Relaxed structures: Ge0.875Sn0.125/Si0.3125Ge0.59375Sn0.09375 on Ge0.9Sn0.1(001)

Each layer is strained to the substrate's lattice, and an alloy is one quasirandom cell.

Bulk Si0.3125Ge0.59375Sn0.09375, strained in its (001) plane (19 Ge, 10 Si and 3 Sn atoms), relaxed in r2SCAN+rVV10:
32
Lattice="8.1162 0 0 0 8.1162 0 0 0 11.2041" pbc="T T T"
Sn 0.009 4.095 0.683
Sn 4.048 4.07 0.66
Ge 4.087 8.102 0.674
Si 8.09 8.076 0.686
Si 6.096 8.074 2.05
Ge 2.023 8.079 2.055
Ge 2.034 4.087 2.268
Ge 6.082 4.09 2.256
Ge 6.079 1.945 3.491
Ge 2.04 1.978 3.515
Si 2.042 6.13 3.517
Si 6.076 6.161 3.494
Ge 8.114 6.197 4.809
Ge 0.001 1.924 4.866
Ge 4.06 2.004 4.935
Ge 4.063 6.121 4.879
Ge 4.083 4.08 6.327
Sn 8.093 4.075 6.32
Ge 0.033 8.102 6.325
Ge 4.027 8.101 6.325
Si 2.035 8.082 7.691
Ge 6.083 8.109 7.665
Ge 2.114 4.096 7.815
Si 5.999 4.068 7.793
Ge 2.065 1.949 9.092
Ge 6.045 2.005 9.086
Ge 6.071 6.114 9.106
Si 2.041 6.17 9.11
Si 0.021 6.209 10.424
Si 4.033 6.202 10.424
Si 4.06 1.915 10.459
Ge 8.11 1.912 10.463

A superlattice of the two layers (72 Ge, 14 Si and 10 Sn atoms), relaxed in r2SCAN:
96
Lattice="8.1162 0 0 0 8.1162 0 0 0 34.1671" pbc="T T T"
Ge 4.083 4.068 0.688
Ge 8.093 4.099 0.674
Ge 4.071 8.108 0.786
Ge 8.109 8.074 0.756
Ge 2.018 4.09 2.046
Ge 6.101 4.078 2.132
Ge 2.018 8.084 2.147
Ge 6.106 8.092 2.18
Ge 1.945 2.065 3.42
Ge 6.179 2.036 3.522
Ge 2.043 6.047 3.55
Ge 6.08 6.075 3.604
Sn 4.014 2.047 4.961
Ge 0.054 2.054 4.953
Ge 0.027 6.061 4.961
Ge 4.037 6.053 5.02
Ge 0.106 8.108 6.32
Ge 0.029 4.066 6.407
Ge 3.94 8.04 6.437
Ge 4.044 4.115 6.525
Sn 6.115 0.053 7.828
Ge 6.128 4.025 7.828
Ge 2 4.088 7.906
Ge 1.988 8.079 7.903
Ge 1.949 2.034 9.265
Ge 6.183 2.136 9.343
Ge 2.009 6.075 9.385
Sn 6.088 6.003 9.478
Ge 0.031 2.062 10.8
Sn 4.043 2.065 10.816
Ge 0.109 6.063 10.902
Ge 3.936 6.052 10.93
Ge 0.023 0.009 12.207
Ge 0.053 4.057 12.296
Ge 4.034 8.055 12.318
Ge 4.006 4.117 12.43
Ge 6.123 8.088 13.627
Ge 1.991 0.004 13.68
Ge 6.134 4.089 13.716
Ge 1.978 4.062 13.825
Ge 6.181 1.988 15.03
Ge 1.929 1.974 15.124
Ge 6.124 6.134 15.127
Ge 1.99 6.15 15.166
Sn 4.083 1.944 16.548
Ge 4.07 6.181 16.509
Ge 8.086 1.89 16.579
Ge 8.101 6.214 16.593
Sn 8.102 4.054 18.045
Sn 4.07 4.162 18.123
Ge 4.1 8.015 18.106
Si 8.078 8.103 18.076
Ge 2.013 8.065 19.45
Si 6.106 8.062 19.466
Ge 2.005 4.099 19.653
Ge 6.111 4.097 19.688
Ge 6.072 1.94 20.903
Ge 2.047 1.981 20.901
Si 2.015 6.128 20.928
Si 6.105 6.163 20.923
Ge 0.008 1.92 22.265
Ge 4.054 2.005 22.343
Ge 4.06 6.117 22.271
Ge 0.002 6.199 22.253
Ge 4.081 4.082 23.732
Sn 8.094 4.064 23.74
Ge 0.038 8.113 23.746
Ge 4.023 8.097 23.726
Si 2.04 8.084 25.104
Ge 6.078 8.111 25.076
Ge 2.119 4.095 25.23
Si 5.992 4.065 25.205
Ge 2.071 1.946 26.506
Ge 6.038 2.005 26.502
Ge 6.068 6.114 26.517
Si 2.044 6.173 26.521
Si 0.024 6.208 27.828
Si 4.03 6.208 27.844
Si 4.057 1.909 27.88
Ge 8.111 1.913 27.87
Sn 0.019 4.098 29.297
Sn 4.041 4.067 29.27
Ge 4.085 8.103 29.312
Si 8.089 8.075 29.288
Ge 1.998 8.08 30.681
Si 6.117 8.075 30.667
Ge 2.039 4.082 30.893
Ge 6.08 4.09 30.85
Ge 6.1 1.955 32.096
Si 2.035 6.129 32.14
Si 6.083 6.152 32.093
Ge 2.02 1.976 32.153
Ge 8.101 6.125 33.437
Ge 4.076 1.984 33.516
Ge 8.101 1.993 33.539
Ge 4.075 6.136 33.475
